Relaxed point defects in La2CuLiO2Se2 (P-4m2)

Each is one defect in a periodic cell, named by the atoms that it adds and removes. Nearby atoms may have rearranged, and its site needn't be the most stable one. Unless it was free, the lattice is the bulk crystal's, which may come from another functional.

One interstitial Li atom (Cu8La16Li9O16Se16, charge +1), relaxed in r2SCAN:
65
Lattice="-8.1514 -8.1514 0 8.1514 -8.1514 0 0 -8.1514 8.8744" pbc="T T T"
O -6.116 -10.083 0.028
O -8.046 -8.149 0.041
O -4.178 -8.149 0.012
O -6.116 -6.218 0.035
Li -6.156 -8.141 0.874
La -0.045 -14.215 1.242
La -4.043 -10.222 1.23
La 0.007 -10.179 1.207
La 4.068 -10.184 1.206
La -4.041 -6.075 1.233
La 0.008 -6.119 1.207
La 4.067 -6.116 1.207
La -0.041 -2.081 1.239
Se -2.027 -16.3 2.937
Se -2.048 -8.149 2.937
Se 2.037 -8.15 2.94
Se -6.115 -12.221 2.954
Se -2.041 -12.221 2.959
Se 2.035 -12.229 2.956
Se 6.111 -12.227 2.96
Se 2.041 -16.303 3.156
Cu -2.03 -14.266 4.419
Li -4.075 -12.222 4.425
Li -0.001 -12.224 4.429
Li 4.077 -12.229 4.426
Cu -2.048 -10.183 4.423
Cu 2.035 -10.192 4.402
Cu 6.122 -10.185 4.42
Li -0.026 -8.15 4.377
Li 4.104 -8.15 4.375
Cu -2.047 -6.116 4.423
Cu 2.035 -6.109 4.401
Li 0.001 -4.075 4.428
Cu 2.038 -18.411 4.521
Li -0.054 -16.302 4.481
Cu 2.038 -14.193 4.519
Li -4.014 -8.151 4.483
Se -0.024 -18.358 5.919
Se -4.082 -14.276 5.876
Se -0.024 -14.246 5.918
Se 4.1 -14.245 5.921
Se -4.051 -10.208 5.922
Se 0.008 -10.171 5.88
Se 4.069 -10.175 5.876
Se 0.009 -6.129 5.88
La -6.093 -16.303 7.31
La -2.035 -20.375 7.623
La 2.046 -16.302 7.631
La -2.033 -12.228 7.625
La 2.038 -20.411 7.666
La -2.06 -16.3 7.664
La 6.156 -16.3 7.676
La 2.039 -12.194 7.662
O -2.028 -22.41 8.867
O -0.001 -20.385 8.864
O -2.046 -18.337 8.864
O 2.04 -18.349 8.856
O -0.004 -16.301 8.857
O 4.084 -16.301 8.86
O -2.046 -14.265 8.866
O 2.04 -14.254 8.856
O -4.079 -12.238 8.86
O 0.001 -12.217 8.862
O 4.072 -12.213 8.86
O -2.027 -10.191 8.866

One interstitial La atom (Cu8La17Li8O16Se16, charge +3), loosely relaxed in r2SCAN:
65
Lattice="-8.1514 -8.1514 0 8.1514 -8.1514 0 0 -8.1514 8.8744" pbc="T T T"
O -4.188 -8.15 0.004
O 4.186 -8.15 0.016
O -0.001 -16.301 0.07
La 0 -14.115 1.075
La 0.001 -10.121 1.093
La 0.002 -6.177 1.094
La 0 -2.184 1.077
La 4.081 -10.254 1.204
La -4.079 -10.249 1.199
La -4.078 -6.05 1.198
La 4.081 -6.046 1.205
Se -1.976 -8.15 2.847
Se -2.445 -16.302 2.863
Se 2.447 -16.302 2.861
Se -6.117 -12.226 2.9
Se -2.035 -12.225 2.9
Se 2.035 -12.226 2.899
Se 6.116 -12.227 2.901
Se 1.971 -8.15 2.852
La -0.008 -16.296 4.029
Li 0.002 -12.119 4.316
Li 0.002 -4.18 4.316
Cu -2.252 -14.175 4.361
Cu 2.247 -14.175 4.361
Li -4.075 -12.224 4.38
Li 4.078 -12.227 4.38
Cu -5.909 -10.274 4.363
Cu 5.904 -10.274 4.363
Cu -1.989 -10.169 4.352
Cu 1.989 -10.169 4.356
Li -0.001 -8.149 4.37
Cu -1.988 -6.131 4.352
Cu 1.988 -6.131 4.356
Li -3.84 -8.15 4.458
Li 3.844 -8.15 4.459
Se 0.003 -18.44 5.805
Se 0.006 -14.157 5.808
Se -4.143 -14.257 5.863
Se 4.143 -14.261 5.861
Se -4.01 -10.191 5.861
Se -0.001 -10.18 5.862
Se 4.009 -10.193 5.863
Se -0.001 -6.119 5.862
Li 0.007 -16.295 6.889
La -2.07 -20.374 7.563
La 2.075 -20.375 7.565
La -6.198 -16.302 7.627
La 6.206 -16.302 7.631
La -2.067 -12.228 7.565
La 2.076 -12.228 7.566
La -2.372 -16.301 7.68
La 2.384 -16.302 7.679
O 0.001 -16.301 8.646
O 0 -20.313 8.751
O -2.091 -18.323 8.797
O 2.095 -18.323 8.801
O -2.09 -14.28 8.798
O 2.095 -14.28 8.802
O -6.128 -14.226 8.813
O 6.13 -14.226 8.81
O 0.001 -12.289 8.752
O -4.074 -12.226 8.804
O 4.077 -12.225 8.806
O -2.021 -10.226 8.81
O 2.023 -10.225 8.813

One interstitial La atom (Cu8La17Li8O16Se16, charge +2, atomic moments summing to 0.5 μB), relaxed in r2SCAN:
65
Lattice="-8.1514 -8.1514 0 8.1514 -8.1514 0 0 -8.1514 8.8744" pbc="T T T"
O 4.178 -8.15 0
O 0.004 -16.301 0.055
La 0.01 -14.135 1.123
La 0.002 -10.122 1.088
La 0.002 -6.177 1.088
La 0.01 -2.165 1.122
La -4.075 -10.246 1.197
La 4.085 -10.248 1.207
La -4.075 -6.053 1.197
La 4.085 -6.052 1.206
Se 2.504 -16.299 2.825
Se -2.478 -16.3 2.877
Se -6.113 -12.272 2.892
Se -2.043 -12.204 2.903
Se 2.038 -12.179 2.893
Se 6.109 -12.244 2.903
Se -1.956 -8.149 2.853
Se 1.965 -8.15 2.858
La 0.04 -16.3 3.917
Cu 2.197 -14.139 4.329
Li 0.002 -12.16 4.331
Cu -5.959 -10.311 4.33
Li 0.002 -4.138 4.33
Cu -2.21 -14.171 4.368
Li -4.078 -12.232 4.379
Li 4.074 -12.218 4.379
Cu 5.943 -10.279 4.371
Cu -1.995 -10.166 4.357
Cu 1.988 -10.16 4.361
Li -3.849 -8.149 4.45
Li 0.002 -8.15 4.378
Cu -1.994 -6.133 4.356
Cu 1.988 -6.14 4.36
Li 3.842 -8.15 4.469
Se -0.029 -18.44 5.848
Se 4.119 -14.258 5.847
Se -0.027 -14.161 5.846
Se -4.034 -10.192 5.845
Se -4.139 -14.255 5.866
Se -0.006 -10.178 5.865
Se 4.01 -10.196 5.867
Se -0.005 -6.12 5.864
Li 0.005 -16.299 6.841
La -2.054 -20.38 7.574
La 2.062 -20.375 7.572
La -6.197 -16.301 7.631
La 6.21 -16.301 7.637
La -2.053 -12.222 7.572
La 2.062 -12.228 7.573
La -2.349 -16.302 7.654
La 2.366 -16.302 7.663
O 0.008 -16.301 8.622
O -2.016 -22.385 8.827
O 2.024 -22.377 8.819
O 0.002 -20.328 8.78
O -2.091 -18.324 8.804
O 2.098 -18.32 8.804
O -2.09 -14.279 8.804
O 2.097 -14.283 8.805
O 0.001 -12.275 8.779
O -4.073 -12.222 8.8
O 4.078 -12.229 8.8
O -2.016 -10.218 8.826
O 2.023 -10.225 8.819
O -4.171 -16.3 8.852

One interstitial Cu atom (Cu9La16Li8O16Se16, charge +1), loosely relaxed in r2SCAN:
65
Lattice="-8.1514 -8.1514 0 8.1514 -8.1514 0 0 -8.1514 8.8744" pbc="T T T"
La -0.055 -14.265 1.09
La -4.013 -6.113 1.083
La -4.055 -10.186 1.2
La -0.023 -10.194 1.201
La 4.096 -10.194 1.201
La 0.002 -6.113 1.197
La 4.071 -6.114 1.202
La -0.023 -2.034 1.201
Se 2.034 -16.479 2.894
Se -2.037 -16.316 2.911
Se -6.119 -12.213 2.935
Se -2.036 -12.214 2.91
Se 6.106 -12.215 2.907
Se 2.035 -12.058 2.894
Se -2.046 -8.163 2.908
Se 2.032 -8.168 2.935
Cu 2.066 -14.269 3.268
Cu -2.12 -14.264 4.293
Cu -1.966 -6.113 4.285
Li -0.013 -16.315 4.397
Li -4.074 -12.219 4.396
Li -0.013 -12.217 4.397
Li 4.09 -12.216 4.397
Cu -2.042 -10.191 4.402
Cu 6.11 -10.19 4.402
Li -4.063 -8.165 4.397
Li -0.007 -8.16 4.397
Li 4.078 -8.161 4.396
Cu 2.03 -6.115 4.405
Li -0.007 -4.069 4.397
Cu 2.034 -18.417 4.521
Cu 2.035 -10.114 4.521
Cu 2.031 -14.255 5.537
Se -4.072 -14.265 5.847
Se -0.015 -6.114 5.85
Se -0.019 -18.334 5.879
Se -0.178 -14.266 5.898
Se 4.244 -14.265 5.896
Se -4.062 -10.181 5.88
Se -0.018 -10.198 5.879
Se 4.089 -10.199 5.88
La -2.04 -20.36 7.603
La 2.041 -20.382 7.595
La -6.112 -16.3 7.596
La -2.031 -16.329 7.595
La 6.111 -16.323 7.601
La -2.031 -12.203 7.597
La 2.041 -16.362 7.71
La 2.04 -12.166 7.717
O -0.01 -20.375 8.811
O -2.036 -18.342 8.837
O -4.065 -16.309 8.808
O -6.11 -14.265 8.801
O -2.013 -14.266 8.794
O 6.088 -14.266 8.811
O -4.066 -12.221 8.808
O -2.038 -10.188 8.837
O -0.011 -8.155 8.81
O 2.038 -18.368 8.867
O -6.114 -18.313 8.869
O -0.006 -16.316 8.856
O 4.078 -16.315 8.86
O 2.037 -14.266 8.868
O -0.007 -12.215 8.857
O 4.079 -12.216 8.86

O in place of one Li atom (Cu8La16Li7O17Se16, charge -1), loosely relaxed in r2SCAN:
64
Lattice="-8.1514 -8.1514 0 8.1514 -8.1514 0 0 -8.1514 8.8744" pbc="T T T"
O 0.001 -12.269 0.011
O -4.006 -12.247 0.017
O -6.086 -10.193 0.011
O 2.063 -10.231 0
O -2.007 -6.149 0.03
O 2.1 -6.149 0.065
La 0.004 -14.329 1.231
La -4.024 -10.178 1.205
La 0.014 -10.202 1.179
La 4.134 -10.239 1.187
La -4.05 -6.163 1.181
La 4.127 -6.153 1.243
La 0.034 -6.146 1.23
La 0.009 -2.053 1.23
Se 2.1 -16.389 2.844
Se -6.133 -12.24 2.937
Se 2.082 -12.2 2.871
Se 2.011 -8.204 2.932
Se -2.049 -16.346 2.955
Se -2.001 -12.263 2.993
Se 6.118 -12.253 2.955
Se -2.023 -8.196 2.951
Cu 2.207 -14.334 4.07
Cu -2.341 -14.341 4.286
Li -0.003 -20.377 4.447
Cu -1.981 -18.329 4.448
Cu 1.994 -18.324 4.423
Li 0.102 -12.265 4.409
Li -4.117 -12.243 4.413
Li 4.084 -12.222 4.408
Cu -2.024 -10.226 4.448
Cu 2.049 -10.214 4.43
Li -4.086 -8.22 4.389
Li -0.002 -8.203 4.428
Li 4.044 -8.205 4.4
Cu -2.057 -6.144 4.387
Cu 1.937 -6.143 4.354
Se 4.004 -14.293 5.831
Se 0.025 -18.36 5.903
Se -4.281 -14.296 5.869
Se 0.587 -14.269 5.873
Se -4.068 -10.224 5.882
Se 0.026 -10.241 5.893
Se 4.08 -10.224 5.891
Se -0.07 -6.158 5.881
O -1.282 -14.27 6.068
La -1.985 -16.259 7.539
La -1.992 -20.393 7.63
La 2.033 -20.404 7.637
La 6.137 -16.354 7.645
La -6.097 -16.327 7.632
La -2 -12.329 7.602
La 2.095 -16.355 7.656
La 2.111 -12.238 7.717
O -2 -18.356 8.841
O -4.034 -16.323 8.793
O 0.027 -16.302 8.821
O 6.137 -14.301 8.849
O -4.052 -12.277 8.82
O 4.118 -16.338 8.864
O -6.116 -14.298 8.863
O 0.028 -12.275 8.861
O -2 -10.233 8.851
O 0.007 -8.185 8.85

O in place of one Li atom (Cu8La16Li7O17Se16, charge -3), loosely relaxed in r2SCAN:
64
Lattice="-8.1514 -8.1514 0 8.1514 -8.1514 0 0 -8.1514 8.8744" pbc="T T T"
O 2.013 -14.296 0.046
O -0.018 -12.269 0.038
O -6.116 -10.202 0.036
O 0.052 -8.181 0.003
O 2.078 -6.146 0.036
O -4.048 -12.264 0.053
O -2.029 -10.272 0.056
La -0.006 -14.336 1.238
La -4.081 -10.188 1.217
La 0.022 -10.199 1.202
La 4.111 -10.235 1.157
La -4.051 -6.153 1.185
La 4.095 -6.171 1.22
La -0.003 -6.142 1.183
La -0.029 -2.066 1.199
Se -2.04 -16.457 2.498
Se 2.077 -16.284 2.926
Se 6.098 -12.35 2.861
Se -6.149 -12.225 2.92
Se 2.076 -12.212 2.912
Se -2.018 -8.229 2.943
Se 2.087 -8.162 2.973
Se -2.021 -12.351 3.06
Cu 1.938 -18.288 4.342
Cu -0.947 -17.209 4.419
Cu 2.102 -14.273 4.37
Li -4.144 -12.269 4.445
Li 0.105 -12.222 4.445
Li 4.142 -12.199 4.415
Li 8.071 -12.19 4.392
Cu -2.035 -10.236 4.443
Cu 2.078 -10.188 4.416
Li -4.073 -8.163 4.404
Li 0.027 -8.161 4.405
Cu -2.042 -6.149 4.385
Cu 1.959 -6.099 4.38
Li -3.691 -16.312 4.582
Cu -1.815 -14.188 4.567
O -2.098 -15.929 5.407
Se 4.129 -14.287 5.879
Se -4.08 -10.191 5.851
Se 0.001 -10.173 5.871
Se -0.062 -6.135 5.872
Se 0.132 -18.478 6.021
Se -4.381 -14.14 6.004
Se 0.29 -14.108 5.997
Se 3.966 -10.3 5.993
La -6.084 -16.324 7.627
La -2.016 -16.331 7.55
La 2.034 -16.308 7.609
La 6.124 -16.329 7.624
La -2.02 -12.293 7.582
La -2.037 -20.398 7.667
La 2.022 -20.419 7.666
La 2.071 -12.239 7.675
O -2.032 -10.268 8.724
O 4.07 -16.33 8.799
O -2.025 -14.282 8.825
O 6.118 -14.283 8.836
O -4.067 -12.263 8.837
O 0.021 -8.177 8.791
O 2.052 -18.353 8.873
O -4.09 -16.337 8.871
O -0.003 -12.256 8.86

O in place of one Li atom (Cu8La16Li7O17Se16, charge -2, atomic moments summing to 0.9 μB), relaxed in r2SCAN:
64
Lattice="-8.1514 -8.1514 0 8.1514 -8.1514 0 0 -8.1514 8.8744" pbc="T T T"
O -4.054 -12.265 0.049
O -0.003 -12.263 0.017
O -6.109 -10.206 0.021
O -4.09 -8.185 0.01
O 0.045 -8.187 0.008
O -6.113 -6.144 0
O 2.069 -6.146 0.015
O -2.025 -10.266 0.06
La 0.005 -14.331 1.209
La -4.08 -10.2 1.23
La 0.029 -10.21 1.22
La 4.109 -10.23 1.169
La 4.089 -6.169 1.215
La -4.051 -6.141 1.202
La 0.001 -6.138 1.202
La -0.02 -2.068 1.181
Se -2.014 -16.435 2.493
Se 2.027 -16.285 2.944
Se 6.109 -12.336 2.87
Se -6.152 -12.215 2.922
Se 2.074 -12.22 2.913
Se -2.023 -8.22 2.944
Se 2.098 -8.164 2.975
Se -2.025 -12.375 3.08
Cu 1.905 -18.275 4.359
Cu -0.829 -17.11 4.394
Cu 2.086 -14.265 4.386
Li -4.153 -12.208 4.418
Li 0.093 -12.215 4.434
Li 4.147 -12.193 4.413
Li 8.074 -12.204 4.395
Cu -2.048 -10.238 4.436
Cu 2.076 -10.193 4.421
Li -4.083 -8.158 4.396
Li 0.028 -8.165 4.4
Cu -2.033 -6.142 4.392
Cu 1.983 -6.104 4.376
Li -3.691 -16.419 4.539
Cu -2.006 -14.165 4.827
O -2.072 -16.024 5.368
Se -4.103 -10.181 5.85
Se 4.116 -14.287 5.871
Se -4.272 -14.152 5.924
Se -0.004 -10.174 5.868
Se -0.02 -6.13 5.866
Se 0.11 -18.456 6.022
Se 0.226 -14.118 5.965
Se 3.96 -10.304 6.001
La -2.026 -16.354 7.614
La -6.079 -16.343 7.615
La 2.039 -16.318 7.613
La 6.125 -16.328 7.609
La -2.013 -12.272 7.6
La 2.071 -12.24 7.648
La -2.045 -20.396 7.658
La 2.044 -20.414 7.652
O -2.032 -10.253 8.735
O 4.073 -16.328 8.801
O -2.025 -14.29 8.837
O 6.122 -14.281 8.823
O -4.067 -12.262 8.835
O 0.032 -8.178 8.777
O 2.052 -18.365 8.866
O 0.006 -12.257 8.855

O in place of one La atom (Cu8La15Li8O17Se16, charge -3), loosely relaxed in r2SCAN:
64
Lattice="-8.1514 -8.1514 0 8.1514 -8.1514 0 0 -8.1514 8.8744" pbc="T T T"
O -0.005 -8.159 0.018
O 2.04 -6.111 0.038
O -0.006 -4.061 0.009
La -4.152 -6.116 1.148
La 0.007 -10.271 1.192
La -4.07 -10.199 1.204
La 4.075 -10.177 1.204
La -0.013 -6.106 1.217
La 4.158 -6.113 1.165
La 0.004 -1.949 1.186
Se 2.153 -16.407 2.823
Se 2.148 -12.132 2.824
Se -2.114 -16.365 2.898
Se -6.134 -12.228 2.947
Se -2.111 -12.166 2.897
Se 2.016 -8.144 2.946
Se 6.13 -12.231 2.956
Se -2.02 -8.144 2.956
Cu 2.301 -14.268 4.031
Li 0.031 -16.076 4.146
Cu -2.412 -14.265 4.063
Li 0.029 -12.464 4.145
Li 0.003 -20.325 4.424
Cu 6.082 -14.262 4.424
Li -4.103 -12.18 4.412
Li 4.077 -12.199 4.392
Cu -6.091 -10.157 4.392
Cu -2.065 -10.211 4.416
Cu 2.058 -10.219 4.385
Cu 6.085 -10.165 4.418
Li -4.072 -8.179 4.392
Li 0.004 -8.196 4.425
Li 4.046 -8.196 4.41
Cu 2.043 -6.11 4.401
O 0.295 -14.274 4.54
Se 0.012 -18.21 5.796
Se -4.04 -14.267 5.834
Se 3.967 -14.265 5.816
Se 0.01 -10.309 5.794
Se -0.005 -6.108 5.835
Se -4.082 -10.182 5.904
Se 4.063 -10.194 5.901
Se -0.065 -14.258 6.342
La -6.161 -16.274 7.65
La 6.161 -16.259 7.65
La -1.993 -20.418 7.653
La 1.996 -20.408 7.657
La -2.053 -16.345 7.661
La 2.049 -16.314 7.678
La -2.059 -12.183 7.662
La 2.051 -12.213 7.674
O -5.908 -14.265 8.633
O 0.001 -20.18 8.668
O 5.931 -14.263 8.651
O 0.001 -8.35 8.663
O -4.054 -16.336 8.84
O 4.059 -16.311 8.849
O -2.028 -14.265 8.848
O -4.053 -12.196 8.847
O -2.047 -18.335 8.87
O 2.053 -18.313 8.862
O 6.098 -18.343 8.871
O 4.059 -12.216 8.851
O 2.057 -10.214 8.862

O in place of one La atom (Cu8La15Li8O17Se16, charge -5), relaxed in r2SCAN:
64
Lattice="-8.1514 -8.1514 0 8.1514 -8.1514 0 0 -8.1514 8.8744" pbc="T T T"
O -4.115 -12.239 0.075
O 4.127 -12.216 0.093
O -6.077 -10.21 0.068
O -2.047 -10.154 0.085
O 2.068 -10.17 0.067
O 6.105 -10.236 0.108
O -4.023 -8.165 0.089
O -0.016 -8.147 0.087
O 4.029 -8.147 0.088
O -2.025 -6.116 0.099
O 1.978 -6.115 0.146
O -0.013 -4.083 0.094
O -2.174 -14.267 0.251
La -0.004 -10.306 1.238
La -4.053 -10.213 1.269
La 4.087 -10.173 1.279
La -4.125 -6.115 1.304
La -0.021 -6.116 1.327
La 0.007 -1.932 1.252
La 4.109 -6.112 1.364
Se -2.063 -16.373 3.004
Se 2.052 -16.357 2.954
Se -6.048 -12.162 2.983
Se 2.043 -12.167 2.95
Se -2.064 -12.149 3.006
Se 2.096 -8.208 2.987
Se 6.133 -12.262 3.103
Se -2.018 -8.108 3.104
Cu -5.749 -14.257 4.277
Cu 1.799 -14.259 4.257
Li -0.01 -16.265 4.403
Cu -2.028 -14.262 4.353
Li -0.013 -12.256 4.408
Cu -2.046 -18.329 4.506
Cu 2.084 -18.29 4.491
Li -4.029 -16.344 4.515
Li 4.025 -16.217 4.545
Li 4.013 -12.303 4.537
Li -8.043 -12.235 4.523
Li -4.026 -12.179 4.519
Cu -2.045 -10.188 4.504
Cu 2.077 -10.23 4.488
Li 0.096 -8.127 4.531
Cu -1.913 -6.082 4.518
Se 0.632 -6.101 5.811
Se 0.026 -18.296 5.918
Se -3.885 -14.263 5.931
Se -0.135 -14.264 5.931
Se 3.461 -14.257 5.934
Se 0.023 -10.226 5.924
Se -4.067 -10.163 5.995
Se 4.08 -10.211 5.988
O 6.155 -14.306 6.444
La -1.996 -20.615 7.732
La 2.033 -20.438 7.749
La -2.032 -16.323 7.739
La -6.12 -16.246 7.748
La 2.035 -16.283 7.757
La 6.154 -16.105 7.76
La -2.03 -12.212 7.75
La 2.034 -12.248 7.756
O 0.038 -20.224 8.765
O -5.883 -14.267 8.831
O 0.047 -8.319 8.778

O in place of one La atom (Cu8La15Li8O17Se16, charge -4, atomic moments summing to 0.8 μB), loosely relaxed in r2SCAN:
64
Lattice="-8.1514 -8.1514 0 8.1514 -8.1514 0 0 -8.1514 8.8744" pbc="T T T"
O -4.103 -12.226 0.085
O 4.125 -12.208 0.093
O -6.084 -10.204 0.097
O -2.048 -10.168 0.088
O 2.066 -10.174 0.096
O 6.103 -10.212 0.092
O -4.025 -8.17 0.093
O -0.014 -8.155 0.092
O 4.048 -8.153 0.087
O -2.026 -6.113 0.077
O 1.994 -6.113 0.149
O 5.963 -6.114 0.121
O -0.014 -4.072 0.092
La -0.006 -10.3 1.267
La -4.055 -10.205 1.295
La 4.094 -10.173 1.296
La -4.123 -6.113 1.298
La -0.019 -6.113 1.316
La 4.129 -6.113 1.344
La -0.004 -1.928 1.269
Se -2.062 -16.352 3.015
Se 2.07 -16.342 2.984
Se -6.072 -12.184 3.009
Se -2.063 -12.176 3.015
Se 2.067 -12.187 2.983
Se 2.079 -8.192 3.01
Se 6.139 -12.213 3.064
Se -2.012 -8.162 3.065
Cu -5.844 -14.263 4.328
Cu 1.867 -14.263 4.313
Cu -1.828 -6.108 4.284
Li -0.002 -16.266 4.407
Cu -2.03 -14.264 4.405
Li -0.003 -12.263 4.407
Li 0.085 -20.359 4.519
Cu -2.044 -18.314 4.52
Cu 2.082 -18.293 4.504
Li -4.039 -16.346 4.517
Li 4.053 -16.237 4.542
Li 4.05 -12.29 4.54
Li -4.039 -12.182 4.517
Cu -2.044 -10.213 4.52
Cu 2.081 -10.234 4.502
Li 0.083 -8.168 4.519
Se 0.024 -18.296 5.93
Se -3.95 -14.264 5.935
Se -0.075 -14.265 5.94
Se 0.024 -10.233 5.93
Se 0.472 -6.112 5.874
Se 3.575 -14.263 6.003
Se -4.066 -10.167 6.001
Se 4.085 -10.21 5.999
O 6.107 -14.272 6.213
La -1.99 -20.541 7.745
La -2.031 -16.33 7.742
La 6.161 -16.146 7.749
La -2.031 -12.199 7.743
La 2.027 -20.427 7.766
La -6.123 -16.256 7.766
La 2.033 -16.299 7.773
La 2.033 -12.23 7.773
O 0.023 -20.217 8.776
O -5.886 -14.266 8.824
O 0.024 -8.317 8.775

O in place of one Cu atom (Cu7La16Li8O17Se16, charge -1), loosely relaxed in r2SCAN:
64
Lattice="-8.1514 -8.1514 0 8.1514 -8.1514 0 0 -8.1514 8.8744" pbc="T T T"
O -1.979 -14.264 0.036
O 4.058 -12.22 0
O -2.036 -10.193 0.006
O 6.118 -10.186 0.006
O -4.094 -8.16 0
O -2.082 -6.112 0.079
O 2.068 -6.112 0.108
La 0.055 -14.267 1.2
La -4.105 -10.206 1.217
La 0.038 -10.179 1.184
La 4.044 -10.168 1.207
La -4.115 -6.114 1.25
La -0.009 -6.113 1.246
La 4.101 -6.114 1.229
La 0.04 -2.045 1.188
Se -2.041 -16.376 2.89
Se 2.025 -16.357 2.912
Se -2.038 -12.155 2.89
Se 2.026 -12.169 2.907
Se -6.091 -12.221 2.969
Se 6.133 -12.217 2.954
Se -2.017 -8.158 2.955
Se 2.06 -8.156 2.967
Cu -2.199 -14.265 4.062
Cu 2.044 -18.317 4.432
Li 0.008 -16.282 4.385
Li 4.033 -16.209 4.431
Cu -6.058 -14.264 4.402
Li 0.016 -12.255 4.389
Li 4.031 -12.319 4.43
Li -8.129 -12.208 4.435
Li -4.047 -12.175 4.419
Cu -2.034 -10.163 4.45
Cu 2.043 -10.211 4.429
Li 0.023 -8.17 4.435
Li 4.103 -8.203 4.42
Cu -1.948 -6.112 4.407
Cu 6.116 -10.215 4.451
Se -3.966 -14.265 5.834
Se 0.002 -18.308 5.893
Se -0.506 -14.268 5.883
Se -4.065 -10.164 5.892
Se 0.002 -10.222 5.894
Se 4.085 -10.212 5.894
Se 0.106 -6.113 5.889
Se 4.327 -14.263 5.967
O 1.298 -14.259 6.208
La 2.046 -20.353 7.633
La -6.107 -16.326 7.634
La 2.062 -16.201 7.593
La 2.064 -12.325 7.594
La -2.023 -20.397 7.652
La -2.05 -16.311 7.701
La 6.129 -16.284 7.653
La -2.051 -12.219 7.697
O 0.03 -20.375 8.844
O 2.042 -18.316 8.822
O 0.009 -16.26 8.848
O -6.089 -14.265 8.822
O 0.009 -12.266 8.848
O 2.045 -10.213 8.825
O 0.03 -8.156 8.844
O 4.09 -16.281 8.859
O 4.091 -12.245 8.864

O in place of one Cu atom (Cu7La16Li8O17Se16, charge -3), loosely relaxed in r2SCAN:
64
Lattice="-8.1514 -8.1514 0 8.1514 -8.1514 0 0 -8.1514 8.8744" pbc="T T T"
O -1.979 -14.264 0.056
O -2.109 -6.112 0.056
O 2.033 -6.111 0.305
La 0.026 -14.26 1.236
La -4.113 -10.205 1.168
La 0.026 -10.175 1.165
La 4.034 -10.17 1.16
La -4.121 -6.11 1.236
La 0.017 -2.048 1.169
La -0.035 -6.112 1.265
La 4.099 -6.112 1.269
Se -2.084 -16.36 2.904
Se 2.03 -16.334 2.917
Se -2.075 -12.178 2.911
Se 2.033 -12.189 2.908
Se 6.139 -12.182 2.907
Se -2.009 -8.2 2.905
Se -6.121 -12.189 2.958
Se 2.029 -8.188 2.957
Cu -2.313 -14.269 4.231
Cu -1.765 -6.116 4.235
Cu 2.034 -6.111 4.331
Li 0.014 -20.352 4.433
Cu 2.026 -18.307 4.427
Li 0.012 -16.197 4.433
Li 4.054 -16.194 4.434
Li 0.035 -12.349 4.44
Li 4.047 -12.341 4.437
Li -4.1 -12.198 4.433
Cu -2.049 -10.188 4.437
Cu 2.027 -10.222 4.424
Cu 6.1 -10.196 4.437
Li 0.016 -8.181 4.435
Li 4.049 -8.182 4.434
Se -0.586 -14.272 5.829
Se 4.661 -14.268 5.821
Se -0.016 -18.319 5.88
Se -4.22 -14.265 5.876
Se -4.079 -10.162 5.881
Se -0.013 -10.216 5.881
Se 4.069 -10.217 5.882
Se 0.138 -6.115 5.879
O 2.038 -14.249 6.485
La -2.031 -20.411 7.641
La 2.034 -20.353 7.633
La -6.117 -16.324 7.636
La -2.054 -16.274 7.643
La 6.121 -16.272 7.642
La 2.032 -16.098 7.561
La 2.036 -12.412 7.576
La -2.05 -12.257 7.64
O 2.03 -18.359 8.847
O -2.045 -18.342 8.844
O -2.048 -10.189 8.841
O 0.01 -20.394 8.853
O -6.122 -18.316 8.858
O -8.14 -16.283 8.858
O -4.1 -16.286 8.86
O -0.038 -16.269 8.861
O 4.099 -16.262 8.857
O -6.119 -14.264 8.864
O -0.039 -12.255 8.863
O 4.103 -12.262 8.863
O -4.098 -12.242 8.853

O in place of one Cu atom (Cu7La16Li8O17Se16, charge -2, atomic moments summing to 0.8 μB), loosely relaxed in r2SCAN:
64
Lattice="-8.1514 -8.1514 0 8.1514 -8.1514 0 0 -8.1514 8.8744" pbc="T T T"
O -1.993 -14.264 0.062
O -2.097 -6.113 0.059
O 2.026 -6.113 0.155
La 0.025 -14.265 1.242
La -4.116 -10.207 1.184
La 0.025 -10.169 1.188
La 4.034 -10.17 1.184
La -4.122 -6.114 1.234
La 0.025 -2.055 1.188
La -0.028 -6.114 1.252
La 4.088 -6.113 1.256
Se 2.029 -16.362 2.895
Se -2.066 -16.331 2.934
Se -2.065 -12.198 2.934
Se 2.029 -12.167 2.894
Se 6.118 -12.189 2.924
Se -2.033 -8.188 2.924
Se -6.128 -12.211 2.955
Se 2.024 -8.166 2.955
Cu -2.216 -14.264 4.31
Cu -1.844 -6.112 4.263
Li 0.002 -20.348 4.43
Cu 2.024 -18.314 4.42
Li 0.041 -16.193 4.435
Li 4.022 -16.2 4.43
Li 0.042 -12.338 4.435
Li 4.021 -12.33 4.431
Li -4.097 -12.203 4.432
Cu -2.051 -10.19 4.443
Cu 2.024 -10.215 4.418
Cu 6.1 -10.187 4.443
Li 0.002 -8.181 4.43
Li 4.054 -8.175 4.432
Cu 2.027 -6.113 4.376
Se -0.013 -18.314 5.884
Se -4.172 -14.265 5.887
Se -0.442 -14.265 5.935
Se 4.556 -14.265 5.912
Se -4.087 -10.16 5.884
Se -0.013 -10.215 5.883
Se 4.063 -10.218 5.884
Se 0.062 -6.113 5.879
O 2.156 -14.264 6.195
La 2.033 -20.362 7.622
La -6.119 -16.319 7.624
La 2.03 -16.149 7.562
La 2.029 -12.38 7.563
La -2.024 -20.392 7.658
La -2.057 -16.281 7.652
La 6.127 -16.287 7.659
La -2.057 -12.248 7.651
O 2.03 -18.34 8.828
O 2.03 -10.19 8.828
O 0.013 -20.382 8.861
O 4.046 -20.381 8.858
O -2.046 -18.34 8.862
O -8.139 -16.299 8.861
O -4.105 -16.3 8.858
O -0.021 -16.273 8.854
O 4.078 -16.265 8.85
O -6.123 -14.264 8.854
O -0.022 -12.255 8.856
O 4.078 -12.263 8.851
O -2.047 -10.189 8.861
